Relaxed structures from a DFT study of Hf(NEtMe)4 adsorbed on β-Si3N4(0001) with 6.0 OH and 6.0 NH per nm²

They can include metastable forms and reference structures, such as a clean host or a free molecule. Learned potentials proposed many of the starting structures, and made any amorphous part.

A slab (C12H68HfN64O9Si45), relaxed in r2SCAN+rVV10 with the first 60 atoms held:
199
Lattice="13.1581 0 0 -6.5791 11.3953 0 0 0 32" pbc="T T F"
H 10.907 0.976 5
H 6.859 1.361 5
H 1.971 1.461 5
H 4.328 4.775 5
H 0.28 5.159 5
H 8.55 5.26 5
H -2.251 8.573 5
H 6.859 8.957 5
H 1.971 9.058 5
H 4.546 1.866 5.36
H -0.657 2.727 5.36
H 9.268 3.005 5.359
H -2.033 5.664 5.36
H 5.922 6.525 5.36
H 2.689 6.803 5.359
H 4.546 9.463 5.36
H -0.657 10.323 5.36
H -3.89 10.602 5.359
N 8.772 0 6.197
Si 10.487 0.212 6.197
Si 7.731 1.379 6.197
Si 1.52 2.207 6.197
N -0.203 2.392 6.197
N 4.609 2.426 6.197
N 8.752 2.779 6.197
N 2.193 3.798 6.197
Si 3.908 4.011 6.197
Si 1.152 5.177 6.197
Si 8.099 6.006 6.197
N -1.97 6.225 6.197
N 6.376 6.191 6.197
N 2.173 6.577 6.197
N -4.386 7.597 6.197
Si -2.672 7.809 6.197
Si 7.731 8.975 6.197
Si 1.52 9.804 6.197
N -0.203 9.989 6.197
N 4.609 10.023 6.197
N -4.406 10.375 6.197
N 4.386 0 7.649
N 10.985 1.02 7.649
N 1.97 1.372 7.649
N 6.782 1.406 7.649
Si 5.059 1.591 7.649
Si -1.152 2.42 7.649
Si 9.251 3.586 7.649
N -2.193 3.799 7.649
N 4.406 4.818 7.649
N 0.203 5.205 7.649
N 8.549 5.171 7.649
Si -1.52 5.389 7.649
Si 5.427 6.218 7.649
Si 2.672 7.384 7.649
N 4.386 7.597 7.649
N -2.173 8.617 7.649
N 1.97 8.969 7.649
N 6.782 9.003 7.649
Si 5.059 9.188 7.649
Si -1.152 10.017 7.649
Si -3.908 11.183 7.649
N 8.772 0.001 9.128
Si 10.495 0.199 9.1
Si 7.738 1.392 9.098
Si 1.512 2.21 9.108
N -0.217 2.398 9.1
N 4.618 2.414 9.097
N 8.769 2.79 9.1
N 2.195 3.805 9.116
Si 3.913 3.998 9.096
Si 1.16 5.189 9.095
Si 8.085 6.006 9.098
N -1.968 6.207 9.097
N 6.359 6.19 9.099
N 2.182 6.593 9.1
N -4.384 7.593 9.121
Si -2.666 7.798 9.102
Si 7.739 8.983 9.097
Si 1.501 9.807 9.098
N -0.223 9.993 9.102
N 4.612 10.004 9.1
N -4.394 10.383 9.101
N 4.419 4.792 10.549
N 0.216 5.232 10.545
N 6.792 8.972 10.539
N 4.382 0.007 10.642
N 11.004 0.99 10.554
N 1.96 1.396 10.553
N 6.799 1.438 10.551
Si 5.071 1.588 10.561
Si -1.147 2.401 10.569
Si 9.252 3.603 10.56
N 8.518 5.169 10.553
Si -1.506 5.385 10.557
Si 5.413 6.204 10.558
Si 2.66 7.406 10.56
N -2.167 8.594 10.559
N 1.937 8.977 10.554
Si 5.083 9.173 10.555
Si -1.179 10.011 10.563
Si -3.928 11.208 10.569
N -2.186 3.793 10.663
N 4.378 7.592 10.66
N -4.45 10.347 11.938
Si 10.48 0.213 12.018
Si 7.736 1.362 12.011
N -0.16 2.415 11.989
N 4.562 2.435 11.982
N 8.774 2.731 11.973
Si 3.88 4.015 12.008
Si 1.153 5.159 12.004
Si 8.112 6.018 12.017
N -2.032 6.236 11.958
N 6.403 6.22 11.976
N 2.176 6.542 11.973
Si -2.693 7.83 12.033
Si 7.737 8.971 12.012
Si 1.527 9.819 12.018
N -0.175 10.031 11.969
N 4.563 10.025 11.966
Si 1.565 2.171 12.079
N 2.186 3.808 12.146
N 8.778 0.002 12.166
N 8.766 7.598 12.159
H 3.993 1.817 12.577
H 9.559 2.619 12.614
H -0.447 3.179 12.601
H -2.507 5.612 12.61
H 2.965 6.424 12.608
H 6.122 6.974 12.603
H 4.082 9.399 12.612
H -0.488 10.749 12.623
H -4.359 10.949 12.765
H 11.882 1.442 13.11
H 5.961 1.931 13.132
H 5.268 5.255 13.14
H 8.456 4.21 13.182
H -0.594 5.78 13.152
H 1.872 8.016 13.188
H -1.267 8.972 13.21
H 6.001 9.56 13.185
O 10.99 1.078 13.309
O 2.128 1.343 13.308
O 6.735 1.352 13.3
O 4.368 4.904 13.298
O 0.149 5.163 13.301
O 8.614 5.162 13.319
O 6.738 8.935 13.311
O 2.032 8.969 13.322
O -2.154 8.603 13.361
H 4.09 0.798 14.767
H 1.838 1.662 14.788
H -2.632 10.446 14.893
H -5.483 10.77 14.882
H 6.008 3.715 14.977
H -1.037 11.236 15.035
H 0.198 3.386 15.125
H 1.86 3.933 15.292
C -2.097 11.311 15.3
H -0.408 1.243 15.509
H 6.171 2.104 15.661
C 1.093 3.306 15.746
H 4.206 5.152 15.709
N 1.565 1.906 15.808
C 5.994 3.15 15.919
C -5.752 10.935 15.924
C 0.447 0.99 16.147
H 6.563 10.283 16.155
H 8.085 3.488 16.314
N 4.669 3.261 16.521
H -0.084 9.75 16.493
H -4.902 10.626 16.539
N 4.273 0.048 16.741
H 0.85 3.679 16.746
C 4.229 4.641 16.678
C 7.127 3.634 16.817
H 7.041 4.696 17.049
Hf 3.409 1.805 17.074
H 3.216 4.68 17.097
H -2.483 9.392 17.108
H 0.136 1.177 17.181
H 4.87 5.207 17.364
C -0.445 9.975 17.497
C -1.943 10.265 17.505
H 7.14 3.072 17.754
H 0.111 10.835 17.876
H -0.222 9.113 18.129
H 1.909 0.11 18.462
H -2.277 10.412 18.536
N 2.908 1.895 19.032
C 2.074 0.74 19.346
H 4.969 3.615 19.448
H 3.513 4.615 19.391
H 1.085 1.037 19.72
C 4.054 3.876 19.984
H 2.543 0.098 20.105
C 3.203 2.649 20.235
H 2.261 2.947 20.722
H 4.33 4.343 20.93
H 3.713 1.986 20.953

A slab (C12H68HfN64O9Si45), relaxed in r2SCAN+rVV10 with the first 60 atoms held:
199
Lattice="13.1581 0 0 -6.5791 11.3953 0 0 0 32" pbc="T T F"
H 10.907 0.976 5
H 6.859 1.361 5
H 1.971 1.461 5
H 4.328 4.775 5
H 0.28 5.159 5
H 8.55 5.26 5
H -2.251 8.573 5
H 6.859 8.957 5
H 1.971 9.058 5
H 4.546 1.866 5.36
H -0.657 2.727 5.36
H 9.268 3.005 5.359
H -2.033 5.664 5.36
H 5.922 6.525 5.36
H 2.689 6.803 5.359
H 4.546 9.463 5.36
H -0.657 10.323 5.36
H -3.89 10.602 5.359
N 8.772 0 6.197
Si 10.487 0.212 6.197
Si 7.731 1.379 6.197
Si 1.52 2.207 6.197
N -0.203 2.392 6.197
N 4.609 2.426 6.197
N 8.752 2.779 6.197
N 2.193 3.798 6.197
Si 3.908 4.011 6.197
Si 1.152 5.177 6.197
Si 8.099 6.006 6.197
N -1.97 6.225 6.197
N 6.376 6.191 6.197
N 2.173 6.577 6.197
N -4.386 7.597 6.197
Si -2.672 7.809 6.197
Si 7.731 8.975 6.197
Si 1.52 9.804 6.197
N -0.203 9.989 6.197
N 4.609 10.023 6.197
N -4.406 10.375 6.197
N 4.386 0 7.649
N 10.985 1.02 7.649
N 1.97 1.372 7.649
N 6.782 1.406 7.649
Si 5.059 1.591 7.649
Si -1.152 2.42 7.649
Si 9.251 3.586 7.649
N -2.193 3.799 7.649
N 4.406 4.818 7.649
N 0.203 5.205 7.649
N 8.549 5.171 7.649
Si -1.52 5.389 7.649
Si 5.427 6.218 7.649
Si 2.672 7.384 7.649
N 4.386 7.597 7.649
N -2.173 8.617 7.649
N 1.97 8.969 7.649
N 6.782 9.003 7.649
Si 5.059 9.188 7.649
Si -1.152 10.017 7.649
Si -3.908 11.183 7.649
Si 10.487 0.201 9.096
Si 7.739 1.392 9.095
Si 1.512 2.206 9.124
N -0.217 2.389 9.102
N 4.615 2.414 9.095
N 8.762 2.793 9.099
N 2.194 3.8 9.124
Si 3.912 3.999 9.094
Si 1.158 5.186 9.101
Si 8.084 6.009 9.096
N -1.963 6.208 9.1
N 6.359 6.195 9.097
N 2.186 6.586 9.096
N -4.385 7.596 9.12
Si -2.665 7.795 9.099
Si 7.737 8.985 9.095
Si 1.502 9.805 9.095
N -0.222 9.991 9.1
N 4.609 10.006 9.099
N -4.394 10.386 9.104
N 2.188 11.394 9.115
N 10.978 0.999 10.542
N 6.799 1.437 10.547
N 4.425 4.792 10.543
N 1.936 8.966 10.547
N 6.786 8.979 10.536
N 4.39 0.009 10.639
N 1.972 1.397 10.592
Si 5.078 1.59 10.551
Si -1.161 2.4 10.568
Si 9.246 3.606 10.56
N 0.22 5.227 10.553
N 8.519 5.177 10.551
Si -1.501 5.38 10.563
Si 5.414 6.21 10.556
Si 2.658 7.394 10.561
N -2.173 8.602 10.552
Si 5.074 9.181 10.557
Si -1.173 10.01 10.557
Si -3.916 11.211 10.565
N 10.962 3.796 10.654
N 4.377 7.597 10.665
N -0.159 2.423 11.94
N -4.441 10.362 11.949
Si 10.474 0.235 12.014
Si 7.738 1.363 12.007
N 4.57 2.437 11.973
N 8.76 2.741 11.972
Si 3.889 4.022 12.005
Si 1.148 5.133 12.022
Si 8.122 6.03 12.01
N -2.027 6.244 11.958
N 6.416 6.237 11.966
N 2.183 6.515 11.963
Si -2.684 7.833 12.023
Si 7.736 8.982 11.998
Si 1.528 9.815 12.005
N -0.178 10.02 11.972
N 4.574 10.043 11.98
Si 1.514 2.182 12.105
N 2.187 11.39 12.119
N 2.2 3.784 12.168
N -4.386 7.617 12.156
H 4.056 1.799 12.58
H 9.541 2.633 12.621
H -2.473 5.622 12.631
H 2.962 6.419 12.614
H 6.116 6.968 12.611
H 4.061 9.422 12.607
H -0.47 10.764 12.606
H -4.595 11.044 12.698
H -0.622 2.803 12.757
H 5.312 5.244 13.115
H 5.967 9.575 13.095
H 6.002 1.961 13.163
H 8.462 4.244 13.221
H -0.549 5.794 13.23
H 1.881 8.02 13.201
H -1.247 8.993 13.151
O 10.859 1.149 13.284
O 6.744 1.342 13.306
O 4.409 4.91 13.276
O 0.19 5.173 13.341
O 8.63 5.197 13.322
O -2.138 8.637 13.335
O 2.049 8.974 13.308
O 6.742 9.009 13.299
O 1.896 1.338 13.44
H 11.663 1.04 13.884
H -3.45 10.379 14.175
H 11.181 3.269 14.444
H 3.202 3.16 14.532
H 4.256 1.078 14.586
H -4.268 8.096 14.801
H -1.333 11.04 14.923
H 4.435 10.749 15.003
H 2.401 4.614 15.102
N -3.442 10.757 15.126
C 4.352 0.199 15.222
H -0.42 3.541 15.229
H 6.062 10.138 15.31
N 12.469 0.861 15.368
C -1.455 3.244 15.403
C 2.857 3.668 15.425
Hf 1.406 0.974 15.521
C 5.344 10.914 15.598
C -4.347 8.532 15.796
H -2.296 9.144 15.839
H 7.807 8.94 15.907
H 10.571 1.518 15.979
C 11.61 1.865 16.035
H 3.741 3.908 16.028
H -1.918 3.993 16.048
C -3.283 9.58 16.023
N 1.914 2.828 16.135
H 4.483 0.526 16.254
H -4.231 7.729 16.526
H 5.073 10.755 16.647
H 0.608 4.257 16.949
H -3.31 9.955 17.045
H 11.862 1.922 17.103
C 1.329 3.501 17.296
H 6.8 10.044 17.45
N 1.54 0.28 17.492
H 2.774 5.073 17.744
H 3.231 1.48 17.864
H 0.761 2.759 17.863
C 2.319 4.204 18.222
C -5.782 10.622 18.172
C 2.605 0.745 18.368
H 3.119 3.541 18.552
H -5.077 9.905 18.628
H -3.328 11.311 18.7
H 12.251 0.395 18.822
H 1.788 4.559 19.107
H 2.221 1.224 19.28
C 6.423 11.127 19.254
H 5.907 10.29 19.732
H 0.371 0.283 20.034

A slab (C12H68HfN64O9Si45), relaxed in r2SCAN+rVV10 with the first 60 atoms held:
199
Lattice="13.1581 0 0 -6.5791 11.3953 0 0 0 32" pbc="T T F"
H 10.907 0.976 5
H 6.859 1.361 5
H 1.971 1.461 5
H 4.328 4.775 5
H 0.28 5.159 5
H 8.55 5.26 5
H -2.251 8.573 5
H 6.859 8.957 5
H 1.971 9.058 5
H 4.546 1.866 5.36
H -0.657 2.727 5.36
H 9.268 3.005 5.359
H -2.033 5.664 5.36
H 5.922 6.525 5.36
H 2.689 6.803 5.359
H 4.546 9.463 5.36
H -0.657 10.323 5.36
H -3.89 10.602 5.359
N 8.772 0 6.197
Si 10.487 0.212 6.197
Si 7.731 1.379 6.197
Si 1.52 2.207 6.197
N -0.203 2.392 6.197
N 4.609 2.426 6.197
N 8.752 2.779 6.197
N 2.193 3.798 6.197
Si 3.908 4.011 6.197
Si 1.152 5.177 6.197
Si 8.099 6.006 6.197
N -1.97 6.225 6.197
N 6.376 6.191 6.197
N 2.173 6.577 6.197
N -4.386 7.597 6.197
Si -2.672 7.809 6.197
Si 7.731 8.975 6.197
Si 1.52 9.804 6.197
N -0.203 9.989 6.197
N 4.609 10.023 6.197
N -4.406 10.375 6.197
N 4.386 0 7.649
N 10.985 1.02 7.649
N 1.97 1.372 7.649
N 6.782 1.406 7.649
Si 5.059 1.591 7.649
Si -1.152 2.42 7.649
Si 9.251 3.586 7.649
N -2.193 3.799 7.649
N 4.406 4.818 7.649
N 0.203 5.205 7.649
N 8.549 5.171 7.649
Si -1.52 5.389 7.649
Si 5.427 6.218 7.649
Si 2.672 7.384 7.649
N 4.386 7.597 7.649
N -2.173 8.617 7.649
N 1.97 8.969 7.649
N 6.782 9.003 7.649
Si 5.059 9.188 7.649
Si -1.152 10.017 7.649
Si -3.908 11.183 7.649
Si 10.493 0.198 9.094
Si 7.74 1.39 9.094
Si 1.512 2.204 9.132
N -0.217 2.393 9.103
N 4.615 2.412 9.096
N 8.766 2.79 9.098
N 2.194 3.798 9.122
Si 3.911 3.997 9.097
Si 1.16 5.184 9.094
Si 8.083 6.008 9.098
N -1.969 6.21 9.094
N 6.357 6.187 9.099
N 2.184 6.586 9.094
N -4.386 7.596 9.12
Si -2.667 7.798 9.1
Si 7.739 8.987 9.093
Si 1.5 9.805 9.097
N -0.225 9.994 9.103
N 4.608 10.002 9.096
N -4.4 10.394 9.107
N 2.193 11.394 9.121
N 11.007 0.987 10.545
N 6.8 1.427 10.543
N 0.215 5.229 10.538
N 1.938 8.967 10.547
N 6.788 8.981 10.531
Si 5.075 9.164 10.544
N 1.942 1.397 10.614
Si 5.075 1.588 10.557
Si -1.157 2.407 10.565
Si 9.246 3.605 10.559
N 4.409 4.789 10.551
N 8.518 5.173 10.551
Si -1.506 5.387 10.553
Si 5.411 6.194 10.56
Si 2.661 7.396 10.556
N -2.174 8.598 10.554
Si -1.18 10.01 10.564
Si -3.932 11.216 10.576
N 4.378 0.009 10.652
N -2.194 3.797 10.654
N 4.38 7.585 10.653
N -2.041 6.244 11.948
N -4.458 10.344 11.939
Si 10.473 0.203 11.997
Si 7.743 1.35 11.998
N -0.194 2.436 11.995
N 4.565 2.447 11.961
N 8.769 2.726 11.963
Si 3.87 4.015 12.015
Si 1.15 5.155 12.003
Si 8.112 6.016 12.016
N 6.407 6.212 11.971
N 2.184 6.527 11.963
Si -2.698 7.837 12.029
Si 7.724 8.963 11.998
Si 1.524 9.806 12.01
N -0.176 10.018 11.969
N 4.558 10.009 11.963
N 2.199 11.381 12.136
Si 1.516 2.182 12.15
N 2.176 3.797 12.163
N 8.76 7.602 12.164
H 4.108 1.82 12.62
H 9.543 2.628 12.62
H -0.491 3.192 12.613
H -2.502 5.62 12.611
H 2.961 6.424 12.616
H 6.1 6.931 12.625
H 4.027 9.39 12.579
H -0.483 10.726 12.636
H -4.277 10.859 12.797
H 5.908 9.509 13.049
H 11.844 1.476 13.079
H -0.61 5.819 13.094
H 6.039 1.943 13.226
H 8.451 4.227 13.228
H 5.271 5.191 13.214
H 1.873 8.018 13.222
H -1.269 8.957 13.233
O 10.972 1.069 13.284
O 6.771 1.309 13.302
O 4.354 4.884 13.315
O 0.121 5.193 13.263
O 8.629 5.178 13.321
O 2.051 8.971 13.313
O 6.697 8.965 13.276
O -2.172 8.621 13.354
O 1.908 1.401 13.502
H 4.233 1.105 14.357
H -5.874 10.763 14.433
H -1.261 3.558 14.537
H -3.492 10.531 14.72
H 5.183 2.496 14.94
H -4.404 9.027 14.908
H -0.933 1.914 15.106
C 4.656 1.578 15.245
H 2.498 5.128 15.238
H 4.936 10.85 15.185
C -4.236 10.021 15.329
C -0.848 2.976 15.376
N -5.498 10.796 15.381
H 5.408 0.885 15.637
H 0.019 5.358 15.583
Hf 1.646 1.656 15.717
N 0.516 3.337 15.675
H 6.613 9.043 15.86
N 3.61 1.873 16.196
H -1.53 3.125 16.23
C 0.62 4.683 16.202
C 2.052 5.178 16.235
C 6.675 10.073 16.226
C 5.31 10.724 16.204
H -3.84 9.912 16.337
H 2.094 6.21 16.587
H 11.914 0.307 16.686
H 4.595 10.102 16.744
H 2.667 4.571 16.902
H 4.63 3.429 17.171
H 0.182 4.722 17.215
H 7.074 10.049 17.239
C 4.16 2.462 17.414
H 6.131 1.522 17.594
N 1.161 1.338 17.719
H -0.503 2.586 17.871
H -4.006 11.186 17.933
C 5.19 1.598 18.141
H 3.328 2.673 18.087
H 4.808 0.589 18.307
C 1.87 0.37 18.534
C 0.166 2.028 18.526
H -5.396 11.061 19.032
H -0.461 1.291 19.058
H 5.415 2.041 19.113
H 1.352 3.762 19.055
H 2.463 0.84 19.33
C 0.748 3.001 19.553
H -0.055 3.506 20.096
H 1.375 2.497 20.289

The free adsorbate (C12H32HfN4), relaxed in r2SCAN+rVV10:
49
C12H32HfN4
Hf -0.339 -0.017 -0.026
C 0.526 -0.379 4.067
C 0.896 -0.969 2.708
N -0.198 -0.996 1.756
C -1.224 -1.968 2.082
H 0.154 0.641 3.95
H -0.249 -0.967 4.562
H 1.396 -0.356 4.727
H 1.289 -1.99 2.853
H 1.715 -0.385 2.276
H -1.951 -2.044 1.265
H -0.797 -2.972 2.23
H -1.788 -1.713 2.989
C 3.734 0.595 -1.288
C 2.278 0.952 -1.58
N 1.416 0.93 -0.417
C 1.729 1.947 0.569
H 3.802 -0.387 -0.816
H 4.2 1.323 -0.622
H 4.315 0.575 -2.212
H 2.245 1.949 -2.053
H 1.874 0.249 -2.315
H 2.679 1.769 1.09
H 0.95 1.98 1.344
H 1.775 2.952 0.122
C 1.127 -2.742 -0.973
C -0.074 -2.514 -1.876
N -0.806 -1.302 -1.552
C -1.952 -1.149 -2.429
H 0.822 -2.869 0.068
H 1.823 -1.9 -1.019
H 1.671 -3.637 -1.278
H 0.263 -2.471 -2.925
H -0.745 -3.387 -1.815
H -2.518 -0.252 -2.174
H -2.636 -2.008 -2.354
H -1.648 -1.074 -3.484
C -1.13 2.588 -1.903
C -2.186 2.401 -0.826
N -1.895 1.309 0.083
C -2.913 1.218 1.114
H -1.432 3.373 -2.597
H -0.983 1.671 -2.483
H -0.168 2.866 -1.469
H -3.165 2.227 -1.305
H -2.296 3.342 -0.262
H -3.911 1.048 0.683
H -2.972 2.142 1.709
H -2.7 0.399 1.803
